Relaxed crystal structures

Cu3Ti2Os2O12 (Pn-3), relaxed in r2SCAN+U:
{"group": "Pn-3", "origin": 2, "cell": {"a": 7.37}, "sites": [["Cu", "6d", 0.25, 0.75, 0.75], ["Ti", "4b", 0, 0, 0], ["Os", "4c", 0.5, 0.5, 0.5], ["O", "24h", 0.2513, 0.4344, 0.5607]]}

Cu3Ti2Ru2O12 (Pn-3), relaxed in r2SCAN+U:
{"group": "Pn-3", "origin": 2, "cell": {"a": 7.346}, "sites": [["Cu", "6d", 0.25, 0.75, 0.75], ["Ti", "4b", 0, 0, 0], ["Ru", "4c", 0.5, 0.5, 0.5], ["O", "24h", 0.2511, 0.4334, 0.5617]]}

LaCu6Ta4Tc4O24 (P23), relaxed in r2SCAN+U:
{"group": "P23", "cell": {"a": 7.573}, "sites": [["La", "1a", 0, 0, 0], ["Cu", "3d", 0.5, 0, 0], ["Cu", "3c", 0, 0.5, 0.5], ["Tc", "4e", 0.2497, 0.2497, 0.2497], ["Ta", "4e", 0.7376, 0.7376, 0.7376], ["O", "12j", -0.0033, 0.1767, 0.3009], ["O", "12j", 0.4984, 0.6906, 0.8042]]}

Cu3Nb2Tc2O12 (Pn-3), relaxed in r2SCAN+U:
{"group": "Pn-3", "origin": 2, "cell": {"a": 7.483}, "sites": [["Cu", "6d", 0.25, 0.75, 0.75], ["Nb", "4b", 0, 0, 0], ["Tc", "4c", 0.5, 0.5, 0.5], ["O", "24h", 0.2498, 0.4326, 0.5622]]}

LaCu3Ta2Tc2O12 (Pn-3), relaxed in r2SCAN+U:
{"group": "Pn-3", "origin": 2, "cell": {"a": 7.67}, "sites": [["La", "2a", 0.25, 0.25, 0.25], ["Cu", "6d", 0.25, 0.75, 0.75], ["Ta", "4b", 0, 0, 0], ["Tc", "4c", 0.5, 0.5, 0.5], ["O", "24h", 0.2484, 0.4365, 0.5402]]}

La2CuTcO6 (P21/c), relaxed in r2SCAN+U:
{"group": "P2_1/n", "cell": {"a": 5.635, "b": 5.87, "c": 7.675, "beta": 90.1}, "sites": [["La", "4e", 0.9891, 0.0577, 0.2498], ["Cu", "2c", 0, 0.5, 0], ["Tc", "2b", 0.5, 0, 0], ["O", "4e", 0.0888, 0.4727, 0.2464], ["O", "4e", 0.6862, 0.2868, 0.047], ["O", "4e", 0.2087, 0.1879, 0.955]]}

SrCu3Al2Os2O12 (Pn-3), relaxed in r2SCAN+U:
{"group": "Pn-3", "origin": 2, "cell": {"a": 7.344}, "sites": [["Sr", "2a", 0.25, 0.25, 0.25], ["Cu", "6d", 0.25, 0.75, 0.75], ["Al", "4b", 0, 0, 0], ["Os", "4c", 0.5, 0.5, 0.5], ["O", "24h", 0.2467, 0.434, 0.5548]]}

Cu3Fe2W2O12 (Pn-3), relaxed in r2SCAN+U:
{"group": "Pn-3", "origin": 2, "cell": {"a": 7.41}, "sites": [["Cu", "6d", 0.25, 0.75, 0.75], ["W", "4b", 0, 0, 0], ["Fe", "4c", 0.5, 0.5, 0.5], ["O", "24h", 0.2431, 0.4326, 0.5609]]}

CaCu3Ni2W2O12 (Pn-3), relaxed in r2SCAN+U:
{"group": "Pn-3", "origin": 2, "cell": {"a": 7.465}, "sites": [["Ca", "2a", 0.25, 0.25, 0.25], ["Cu", "6d", 0.25, 0.75, 0.75], ["W", "4b", 0, 0, 0], ["Ni", "4c", 0.5, 0.5, 0.5], ["O", "24h", 0.2401, 0.4257, 0.5549]]}

CaCu3Ni2W2O12 (Pn-3), relaxed in r2SCAN:
{"group": "Pn-3", "origin": 2, "cell": {"a": 7.439}, "sites": [["Ca", "2a", 0.25, 0.25, 0.25], ["Cu", "6d", 0.25, 0.75, 0.75], ["W", "4b", 0, 0, 0], ["Ni", "4c", 0.5, 0.5, 0.5], ["O", "24h", 0.2414, 0.4258, 0.555]]}

Cu3Ni2Re2O12 (Pn-3), relaxed in r2SCAN+U:
{"group": "Pn-3", "origin": 2, "cell": {"a": 7.375}, "sites": [["Cu", "6d", 0.25, 0.75, 0.75], ["Re", "4b", 0, 0, 0], ["Ni", "4c", 0.5, 0.5, 0.5], ["O", "24h", 0.2377, 0.4312, 0.5604]]}
